Relaxed structures: P63/mmc Al5C3N(0001) on F-43m GaN(111)A

4 cells of Al5C3N(0001) on 4 of GaN(111)A, with [2-1-10] along [10-1]; the film is strained by −4.3% and −4.3% in the plane and +1.8% along its normal. The learned potential PET-MAD placed the film on the substrate, for up to three pairs of terminations. DFT then relaxed up to 6 Å on each side of the interface, with the rest of the substrate held and the rest of the film rigid, and the same atoms of each slab alone.

The interface (40 Al, 24 C, 36 Ga and 44 N atoms), relaxed in r2SCAN+rVV10:
144
Lattice="6.359 0 0 -3.1795 5.5071 0 0 0 57.6" pbc="T T F"
Ga -1.561 2.764 6.782
N -1.587 2.752 8.71
N 0.002 0 8.832
N 3.179 0 8.833
N 1.591 2.751 8.834
Ga 1.591 0.917 9.239
Ga 4.771 0.885 9.298
Ga 0.03 3.687 9.301
Ga 3.155 3.686 9.297
N 1.592 0.918 11.305
N 4.771 0.925 11.305
N -0.004 3.667 11.306
N 3.188 3.667 11.305
Ga 0.008 1.832 11.905
Ga 3.177 1.832 11.905
Ga -1.588 4.595 11.905
Ga 1.592 4.589 11.904
N 0 1.836 13.873
N 3.179 1.836 13.873
N -1.59 4.589 13.873
N 1.59 4.589 13.873
Ga 0 0 14.522
Ga 3.18 0 14.522
Ga -1.59 2.754 14.522
Ga 1.59 2.754 14.522
N 0 0 16.469
N 3.18 0 16.469
N -1.59 2.754 16.469
N 1.59 2.754 16.469
Ga 1.59 0.918 17.118
Ga 4.769 0.918 17.118
Ga 0 3.671 17.118
Ga 3.179 3.671 17.118
N 1.59 0.918 19.065
N 4.769 0.918 19.065
N 0 3.671 19.065
N 3.179 3.671 19.065
Ga 0 1.836 19.714
Ga 3.179 1.836 19.714
Ga -1.59 4.589 19.714
Ga 1.59 4.589 19.714
N 0 1.836 21.661
N 3.179 1.836 21.661
N -1.59 4.589 21.661
N 1.59 4.589 21.661
Ga 0 0 22.31
Ga 3.179 0 22.31
Ga -1.59 2.754 22.31
Ga 1.59 2.754 22.31
N 0 0 24.257
N 3.179 0 24.257
N -1.59 2.754 24.257
N 1.59 2.754 24.257
Ga 1.59 0.918 24.906
Ga 4.769 0.918 24.906
Ga 0 3.671 24.906
Ga 3.179 3.671 24.906
N 1.577 0.912 26.845
N 4.778 0.911 26.845
N 3.178 3.684 26.845
N -0.001 3.671 26.882
Ga 3.178 1.836 27.373
Ga -0.002 1.805 27.536
Ga -1.618 4.604 27.536
Ga 1.614 4.604 27.536
N 3.176 1.836 29.32
N -0.003 1.805 29.482
N -1.619 4.605 29.481
N 1.613 4.604 29.482
Ga -1.59 2.756 29.823
Ga 1.583 2.756 29.824
Ga -0.004 5.503 29.823
Al -0.005 1.697 31.52
Al -1.714 4.659 31.519
Al 1.705 4.659 31.52
Al 3.176 1.836 31.888
C -1.564 2.77 31.95
C -0.004 5.474 31.95
C 1.557 2.77 31.95
C 6.355 0 32.224
Al -1.542 2.784 33.892
Al 1.535 2.784 33.893
Al -0.004 5.449 33.892
Al 6.356 0.001 34.04
C 3.176 1.837 34.856
C -0.004 1.858 34.964
C -1.574 4.579 34.964
C 1.567 4.579 34.964
Al 1.609 0.932 35.937
Al 4.743 0.932 35.937
Al 3.176 3.646 35.937
Al -0.004 3.672 35.968
C 1.586 0.918 37.861
C 4.766 0.918 37.861
C -0.004 3.672 37.861
C 3.176 3.672 37.861
Al -0.004 1.836 38.183
Al 3.176 1.836 38.183
Al -1.593 4.59 38.183
Al 1.586 4.59 38.183
Al 1.587 0.918 40.226
Al 4.766 0.918 40.226
N -0.003 1.836 40.228
N 3.177 1.836 40.228
Al -0.003 3.671 40.226
Al 3.177 3.671 40.226
N -1.592 4.589 40.228
N 1.587 4.589 40.228
Al -0.002 1.837 42.272
Al 3.178 1.837 42.272
Al -1.592 4.591 42.272
Al 1.588 4.591 42.272
C 1.588 0.919 42.596
C 4.767 0.919 42.596
C -0.002 3.673 42.596
C 3.178 3.673 42.596
Al 1.589 0.92 44.509
Al 4.769 0.92 44.509
Al -0.001 3.673 44.509
Al 3.179 3.673 44.509
C 0 1.838 45.514
C 3.179 1.838 45.514
C -1.59 4.592 45.514
C 1.589 4.592 45.514
Al 0 0.002 46.517
Al 3.179 0.002 46.517
Al -1.59 2.756 46.517
Al 1.59 2.756 46.517
C 1.59 2.752 48.421
C 4.769 2.752 48.421
C 0 5.505 48.421
C 3.18 5.505 48.421
Al 0 1.834 48.772
Al 3.179 1.834 48.772
Al -1.59 4.587 48.772
Al 1.589 4.587 48.772
Al -1.588 2.752 50.713
Al 1.591 2.752 50.713
Al -3.178 5.506 50.713
Al 0.001 5.506 50.713
N 0.002 1.834 50.851
N 3.182 1.834 50.851
N -1.588 4.588 50.851
N 1.592 4.588 50.851

The strained slab of P63/mmc Al5C3N(0001) alone (40 Al, 24 C and 8 N atoms), relaxed in r2SCAN+rVV10:
72
Lattice="6.359 0 0 -3.1795 5.5071 0 0 0 33.6" pbc="T T F"
Al -0.006 1.843 7.241
Al 3.174 1.843 7.241
Al -1.596 4.596 7.241
Al 1.584 4.596 7.241
C 3.174 0.007 7.532
C 6.353 0.007 7.532
C 1.584 2.76 7.532
C 4.763 2.76 7.532
Al 3.174 0.007 9.458
Al 6.353 0.007 9.458
Al 1.584 2.76 9.458
Al 4.763 2.76 9.458
C -0.006 1.843 10.47
C 3.174 1.843 10.47
C -1.596 4.596 10.47
C 1.584 4.596 10.47
Al 1.584 0.925 11.475
Al 4.763 0.925 11.475
Al -0.006 3.678 11.475
Al 3.174 3.678 11.475
C 1.584 0.925 13.391
C 4.763 0.925 13.391
C -0.006 3.678 13.391
C 3.174 3.678 13.391
Al -0.006 1.843 13.713
Al 3.174 1.843 13.713
Al -1.596 4.596 13.713
Al 1.584 4.596 13.713
Al 1.585 0.924 15.755
Al 4.764 0.924 15.755
N -0.005 1.842 15.757
N 3.175 1.842 15.757
Al -0.005 3.678 15.755
Al 3.175 3.678 15.755
N -1.595 4.596 15.757
N 1.585 4.596 15.757
Al -0.004 1.844 17.802
Al 3.175 1.844 17.802
Al -1.594 4.597 17.802
Al 1.586 4.597 17.802
C 1.585 0.926 18.126
C 4.765 0.926 18.126
C -0.004 3.679 18.126
C 3.175 3.679 18.126
Al 1.587 0.926 20.038
Al 4.767 0.926 20.038
Al -0.003 3.68 20.038
Al 3.177 3.68 20.038
C -0.002 1.845 21.043
C 3.177 1.845 21.043
C -1.592 4.598 21.043
C 1.587 4.598 21.043
Al -0.002 0.009 22.047
Al 3.177 0.009 22.047
Al -1.592 2.762 22.047
Al 1.587 2.762 22.047
C -0.002 0.005 23.951
C 3.177 0.005 23.951
C -1.592 2.758 23.951
C 1.588 2.758 23.951
Al -0.003 1.84 24.302
Al 3.177 1.84 24.302
Al -1.593 4.593 24.302
Al 1.587 4.593 24.302
Al -0.001 0.005 26.242
Al 3.179 0.005 26.242
Al -1.591 2.758 26.242
Al 1.589 2.758 26.242
N 0 1.84 26.38
N 3.18 1.84 26.38
N -1.59 4.594 26.38
N 1.59 4.594 26.38

The interface (40 Al, 24 C, 36 Ga and 44 N atoms), relaxed in r2SCAN+rVV10:
144
Lattice="6.359 0 0 -3.1795 5.5071 0 0 0 57.6" pbc="T T F"
Ga -1.561 2.764 6.583
N -1.587 2.752 8.511
N 0.002 0 8.633
N 3.179 0 8.633
N 1.591 2.751 8.634
Ga 1.591 0.917 9.039
Ga 4.771 0.885 9.099
Ga 0.03 3.687 9.101
Ga 3.155 3.686 9.098
N 1.592 0.918 11.105
N 4.771 0.925 11.105
N -0.004 3.667 11.107
N 3.188 3.667 11.105
Ga 0.008 1.832 11.706
Ga 3.177 1.832 11.705
Ga -1.588 4.595 11.705
Ga 1.592 4.589 11.705
N 0 1.836 13.673
N 3.179 1.836 13.673
N -1.59 4.589 13.673
N 1.59 4.589 13.673
Ga 0 0 14.323
Ga 3.18 0 14.323
Ga -1.59 2.754 14.323
Ga 1.59 2.754 14.323
N 0 0 16.27
N 3.18 0 16.27
N -1.59 2.754 16.27
N 1.59 2.754 16.27
Ga 1.59 0.918 16.919
Ga 4.769 0.918 16.919
Ga 0 3.671 16.919
Ga 3.179 3.671 16.919
N 1.59 0.918 18.866
N 4.769 0.918 18.866
N 0 3.671 18.866
N 3.179 3.671 18.866
Ga 0 1.836 19.515
Ga 3.179 1.836 19.515
Ga -1.59 4.589 19.515
Ga 1.59 4.589 19.515
N 0 1.836 21.462
N 3.179 1.836 21.462
N -1.59 4.589 21.462
N 1.59 4.589 21.462
Ga 0 0 22.111
Ga 3.179 0 22.111
Ga -1.59 2.754 22.111
Ga 1.59 2.754 22.111
N 0 0 24.058
N 3.179 0 24.058
N -1.59 2.754 24.058
N 1.59 2.754 24.058
Ga 1.59 0.918 24.707
Ga 4.769 0.918 24.707
Ga 0 3.671 24.707
Ga 3.179 3.671 24.707
N 1.572 0.925 26.641
N 3.164 3.682 26.641
N 4.783 0.909 26.659
N 0.019 3.659 26.68
Ga 3.181 1.834 27.176
Ga -1.607 4.598 27.284
Ga -0.01 1.802 27.365
Ga 1.613 4.613 27.365
N 3.181 1.833 29.118
N -1.696 4.649 29.17
N -0.049 1.869 29.355
N 1.535 4.613 29.355
Ga 3.037 0 29.648
Ga 1.605 2.744 29.551
Ga 4.697 2.875 29.648
Al 0.038 1.689 31.297
Al 1.735 4.628 31.297
N -1.543 2.709 31.698
N 1.625 2.732 31.67
N 0.061 5.487 31.698
N -3.134 5.479 31.9
Al 3.215 1.813 32.115
Al -1.548 4.564 32.082
Al 6.338 0.011 33.848
Al 1.545 2.778 33.857
Al -1.465 2.684 33.952
Al 0.121 5.432 33.952
C 3.207 1.819 34.149
C -1.544 4.561 34.176
C 0.071 1.791 34.401
C 1.662 4.548 34.401
Al 3.192 1.827 36.157
Al -1.57 4.577 36.157
Al 0.041 1.811 36.257
Al 1.63 4.563 36.258
C -1.56 2.735 37.218
C 1.619 2.735 37.218
C -3.15 5.489 37.218
C 0.029 5.489 37.218
Al 1.619 0.899 38.222
Al 4.798 0.899 38.222
Al 0.029 3.653 38.222
Al 3.209 3.653 38.222
C 1.617 0.9 40.135
C 4.796 0.9 40.135
C 0.027 3.654 40.135
C 3.207 3.654 40.135
Al -1.563 2.735 40.457
Al 1.617 2.735 40.457
Al -3.153 5.489 40.457
Al 0.027 5.489 40.457
Al 1.617 0.899 42.5
Al 4.796 0.899 42.5
N -1.563 2.734 42.502
N 1.617 2.734 42.502
Al 0.027 3.652 42.5
Al 3.206 3.652 42.5
N -3.153 5.488 42.502
N 0.027 5.488 42.502
Al -1.564 2.733 44.547
Al 1.616 2.733 44.547
Al -3.154 5.487 44.547
Al 0.026 5.487 44.547
C 1.616 0.898 44.87
C 4.795 0.898 44.87
C 0.026 3.651 44.87
C 3.205 3.651 44.87
Al 1.617 0.896 46.78
Al 4.796 0.896 46.78
Al 0.027 3.65 46.78
Al 3.207 3.65 46.78
C -1.562 2.731 47.773
C 1.618 2.731 47.773
C -3.152 5.485 47.773
C 0.028 5.485 47.773
Al 0.03 1.814 48.799
Al 3.21 1.814 48.799
Al -1.56 4.567 48.799
Al 1.62 4.567 48.799
C 0.024 1.815 50.728
C 3.204 1.815 50.728
C -1.566 4.569 50.728
C 1.614 4.569 50.728
Al -1.566 2.733 51.045
Al 1.614 2.733 51.045
Al -3.155 5.487 51.045
Al 0.024 5.487 51.045

The strained slab of P63/mmc Al5C3N(0001) alone (40 Al, 24 C and 8 N atoms), relaxed in r2SCAN+rVV10:
72
Lattice="6.359 0 0 -3.1795 5.5071 0 0 0 33.6" pbc="T T F"
N -1.555 2.731 7.209
N 1.624 2.731 7.209
N -3.145 5.484 7.209
N 0.034 5.484 7.209
Al 0.034 1.813 7.344
Al 3.214 1.813 7.344
Al -1.555 4.566 7.344
Al 1.624 4.566 7.344
Al -1.555 2.731 9.288
Al 1.625 2.731 9.288
Al -3.145 5.484 9.288
Al 0.035 5.484 9.288
C 0.035 1.813 9.635
C 3.214 1.813 9.635
C -1.555 4.567 9.635
C 1.625 4.567 9.635
Al 0.036 1.814 11.546
Al 3.215 1.814 11.546
Al -1.554 4.567 11.546
Al 1.625 4.567 11.546
C -1.554 2.732 12.555
C 1.626 2.732 12.555
C -3.144 5.486 12.555
C 0.036 5.486 12.555
Al 1.625 0.896 13.559
Al 4.805 0.896 13.559
Al 0.036 3.649 13.559
Al 3.215 3.649 13.559
C 1.623 0.897 15.472
C 4.803 0.897 15.472
C 0.034 3.65 15.472
C 3.213 3.65 15.472
Al -1.556 2.732 15.794
Al 1.623 2.732 15.794
Al -3.146 5.486 15.794
Al 0.033 5.486 15.794
Al 1.623 0.895 17.837
Al 4.803 0.895 17.837
N -1.556 2.731 17.839
N 1.623 2.731 17.839
Al 0.033 3.649 17.837
Al 3.213 3.649 17.837
N -3.146 5.484 17.839
N 0.033 5.484 17.839
Al -1.557 2.73 19.884
Al 1.622 2.73 19.884
Al -3.147 5.483 19.884
Al 0.032 5.483 19.884
C 1.622 0.894 20.207
C 4.802 0.894 20.207
C 0.032 3.648 20.207
C 3.212 3.648 20.207
Al 1.623 0.893 22.117
Al 4.803 0.893 22.117
Al 0.034 3.646 22.117
Al 3.213 3.646 22.117
C -1.556 2.728 23.11
C 1.624 2.728 23.11
C -3.145 5.482 23.11
C 0.034 5.482 23.11
Al 0.037 1.81 24.136
Al 3.216 1.81 24.136
Al -1.553 4.564 24.136
Al 1.627 4.564 24.136
C 0.031 1.812 26.065
C 3.21 1.812 26.065
C -1.559 4.565 26.065
C 1.621 4.565 26.065
Al -1.559 2.73 26.382
Al 1.62 2.73 26.382
Al -3.149 5.483 26.382
Al 0.031 5.483 26.382

The interface (40 Al, 24 C, 36 Ga and 44 N atoms), relaxed in r2SCAN+rVV10:
144
Lattice="6.359 0 0 -3.1795 5.5071 0 0 0 57.6" pbc="T T F"
N 1.621 2.769 6.716
N 4.746 2.767 6.718
N 3.185 5.475 6.718
Ga 1.376 1.044 7.331
Ga 4.993 1.042 7.333
Ga 0.004 3.416 7.332
Ga 3.185 3.671 7.262
N 1.61 0.908 9.263
N 4.754 0.907 9.263
N 0.002 3.691 9.262
N 3.182 3.671 9.282
Ga 0.002 1.836 9.931
Ga 3.182 1.857 9.902
Ga -1.606 4.579 9.901
Ga 1.61 4.579 9.901
N 0 1.836 11.853
N 3.179 1.836 11.853
N -1.59 4.589 11.853
N 1.59 4.589 11.853
Ga 0 0 12.502
Ga 3.18 0 12.502
Ga -1.59 2.754 12.502
Ga 1.59 2.754 12.502
N 0 0 14.449
N 3.18 0 14.449
N -1.59 2.754 14.449
N 1.59 2.754 14.449
Ga 1.59 0.918 15.098
Ga 4.769 0.918 15.098
Ga 0 3.671 15.098
Ga 3.179 3.671 15.098
N 1.59 0.918 17.045
N 4.769 0.918 17.045
N 0 3.671 17.045
N 3.179 3.671 17.045
Ga 0 1.836 17.694
Ga 3.179 1.836 17.694
Ga -1.59 4.589 17.694
Ga 1.59 4.589 17.694
N 0 1.836 19.641
N 3.179 1.836 19.641
N -1.59 4.589 19.641
N 1.59 4.589 19.641
Ga 0 0 20.29
Ga 3.179 0 20.29
Ga -1.59 2.754 20.29
Ga 1.59 2.754 20.29
N 0 0 22.237
N 3.179 0 22.237
N -1.59 2.754 22.237
N 1.59 2.754 22.237
Ga 1.59 0.918 22.886
Ga 4.769 0.918 22.886
Ga 0 3.671 22.886
Ga 3.179 3.671 22.886
N 3.178 3.671 24.823
N 1.563 0.932 24.85
N 4.793 0.931 24.85
N -0.001 3.642 24.85
Ga 3.178 1.839 25.428
Ga -1.594 4.586 25.429
Ga 1.592 4.586 25.428
Ga -0.001 1.835 25.619
N 3.177 1.809 27.357
N -1.57 4.6 27.357
N 1.566 4.601 27.356
Ga -0.002 5.505 27.744
N -0.002 1.834 27.817
Ga 1.732 2.836 28.213
Ga 4.623 2.835 28.213
Ga 3.177 5.338 28.214
N 3.177 3.668 29.314
Al 3.174 3.666 31.169
N -0.007 5.501 31.622
N 1.598 2.756 31.696
N 4.748 2.756 31.697
N 3.173 5.485 31.698
Al 1.579 0.914 31.868
Al 4.766 0.914 31.869
Al -0.007 3.661 31.868
Al 1.651 2.79 33.723
Al 4.692 2.789 33.723
Al 3.17 5.422 33.724
Al -0.009 5.502 33.812
C 1.568 0.921 34.101
C 4.778 0.92 34.099
C -0.006 3.648 34.099
C 3.174 3.665 34.314
Al 1.575 0.917 36.043
Al 4.774 0.916 36.042
Al -0.005 3.654 36.042
Al 3.175 3.664 36.151
C 1.585 2.747 37.083
C 4.764 2.747 37.083
C -0.005 5.5 37.083
C 3.175 5.5 37.083
Al -0.005 1.829 38.087
Al 3.175 1.829 38.087
Al -1.594 4.582 38.087
Al 1.585 4.582 38.087
C -0.006 1.827 40.001
C 3.173 1.827 40.001
C -1.596 4.581 40.001
C 1.584 4.581 40.001
Al 1.584 2.745 40.322
Al 4.763 2.745 40.322
Al -0.006 5.498 40.322
Al 3.174 5.498 40.322
Al -0.005 1.826 42.365
Al 3.174 1.826 42.365
N 1.585 2.744 42.367
N 4.764 2.744 42.367
Al -1.595 4.58 42.365
Al 1.585 4.58 42.365
N -0.005 5.498 42.367
N 3.175 5.498 42.367
Al 1.585 2.743 44.412
Al 4.765 2.743 44.412
Al -0.005 5.496 44.412
Al 3.175 5.496 44.412
C -0.005 1.825 44.736
C 3.175 1.825 44.736
C -1.595 4.579 44.736
C 1.585 4.579 44.736
Al -0.003 1.825 46.645
Al 3.177 1.825 46.645
Al -1.593 4.579 46.645
Al 1.587 4.579 46.645
C 1.588 2.743 47.638
C 4.767 2.743 47.638
C -0.002 5.497 47.638
C 3.178 5.497 47.638
Al 1.589 0.91 48.664
Al 4.768 0.91 48.664
Al -0.001 3.664 48.664
Al 3.179 3.664 48.664
C 1.584 0.905 50.593
C 4.764 0.905 50.593
C -0.005 3.659 50.593
C 3.174 3.659 50.593
Al 1.585 2.741 50.91
Al 4.764 2.741 50.91
Al -0.005 5.495 50.91
Al 3.174 5.495 50.91
